Relaxed surfaces of S4ThPb3Bi24Se12Te12 (Cm)

Miller indices refer to the conventional cell with roughly a = 15.1 Å, b = 8.7 Å, c = 27.8 Å, beta = 95.2°. A slab's termination, or an adsorbate's site, needn't be the most stable one. Unless it was free, the lattice is the bulk crystal's, which may come from another functional.

A (001) slab with H added as an adsorbate (24 Bi, 1 H, 3 Pb, 4 S, 12 Se, 12 Te and 1 Th atoms), relaxed in RPBE with the first 44 atoms held:
57
Lattice="8.7051 0 0 -4.2852 7.5774 0 0 0 40.5541" pbc="T T F"
Te 2.072 1.331 6.519
Te 6.416 1.336 6.509
Te -0.079 5.124 6.509
Te 4.281 5.119 6.519
Bi 8.585 0.07 8.233
Bi 2.089 3.859 8.234
Bi 4.242 0.065 8.281
Bi 6.452 3.853 8.281
Se 4.331 2.551 10.227
Se -2.164 6.34 10.23
Se -0.132 2.614 10.278
Se 2.079 6.405 10.278
Pb 2.098 1.314 11.963
Bi 6.446 1.318 11.961
Bi -0.05 5.107 11.957
Pb 4.309 5.105 11.963
Se 4.321 0.018 13.68
Se 8.565 0.082 13.735
Se 6.531 3.807 13.68
Se 2.071 3.87 13.735
Bi -0.053 2.571 15.604
Bi 4.305 2.567 15.62
Bi -2.189 6.354 15.624
Bi 2.156 6.358 15.604
Te 2.122 1.302 17.36
Te 6.471 1.303 17.377
Te -0.024 5.092 17.378
Te 4.331 5.089 17.36
Bi 8.651 0.032 20.148
Bi 2.161 3.817 20.143
Bi 4.294 0.038 20.152
Bi 6.501 3.821 20.152
Bi -0.028 2.555 21.867
Bi 4.33 2.552 21.882
Bi -2.168 6.342 21.876
Bi 2.183 6.344 21.867
Te 2.155 1.289 24.676
Te 6.513 1.279 24.677
Te 0.024 5.064 24.665
Te 4.359 5.067 24.676
Bi -2.155 3.815 26.448
Bi 2.187 3.802 26.375
Bi 0.038 7.575 26.448
Bi 8.69 0.009 26.499
Se -0.082 2.457 28.434
Se 4.43 2.492 28.444
Se -2.128 6.319 28.428
Se 2.239 6.434 28.433
Bi 2.233 1.17 30.276
Th 6.534 1.262 30.276
Pb -0.121 5.143 30.326
Bi 4.495 5.053 30.274
S 4.423 7.569 31.526
S 4.359 0.146 31.602
S 6.433 3.705 31.601
S 2.383 3.683 31.71
H 3.034 3.307 32.838

A (001) slab (24 Bi, 3 Pb, 4 S, 12 Se, 12 Te and 1 Th atoms), relaxed in RPBE with the first 44 atoms held:
56
Lattice="8.7051 0 0 -4.2852 7.5774 0 0 0 40.5541" pbc="T T F"
Te 2.072 1.331 6.519
Te 6.416 1.336 6.509
Te -0.079 5.124 6.509
Te 4.281 5.119 6.519
Bi 8.585 0.07 8.233
Bi 2.089 3.859 8.234
Bi 4.242 0.065 8.281
Bi 6.452 3.853 8.281
Se 4.331 2.551 10.227
Se -2.164 6.34 10.23
Se -0.132 2.614 10.278
Se 2.079 6.405 10.278
Pb 2.098 1.314 11.963
Bi 6.446 1.318 11.961
Bi -0.05 5.107 11.957
Pb 4.309 5.105 11.963
Se 4.321 0.018 13.68
Se 8.565 0.082 13.735
Se 6.531 3.807 13.68
Se 2.071 3.87 13.735
Bi -0.053 2.571 15.604
Bi 4.305 2.567 15.62
Bi -2.189 6.354 15.624
Bi 2.156 6.358 15.604
Te 2.122 1.302 17.36
Te 6.471 1.303 17.377
Te -0.024 5.092 17.378
Te 4.331 5.089 17.36
Bi 8.651 0.032 20.148
Bi 2.161 3.817 20.143
Bi 4.294 0.038 20.152
Bi 6.501 3.821 20.152
Bi -0.028 2.555 21.867
Bi 4.33 2.552 21.882
Bi -2.168 6.342 21.876
Bi 2.183 6.344 21.867
Te 2.155 1.289 24.676
Te 6.513 1.279 24.677
Te 0.024 5.064 24.665
Te 4.359 5.067 24.676
Bi -2.155 3.815 26.448
Bi 2.187 3.802 26.375
Bi 0.038 7.575 26.448
Bi 8.69 0.009 26.499
Se -2.133 6.322 28.248
Se -0.099 2.458 28.355
Se 4.44 2.488 28.387
Se 2.231 6.454 28.355
Bi 2.26 1.308 30.321
Th 6.537 1.265 30.276
Bi 4.394 4.966 30.32
Pb 0.04 5.055 30.324
S 8.697 0.005 31.485
S 4.37 0.15 31.549
S 6.441 3.7 31.549
S 2.356 3.704 31.595
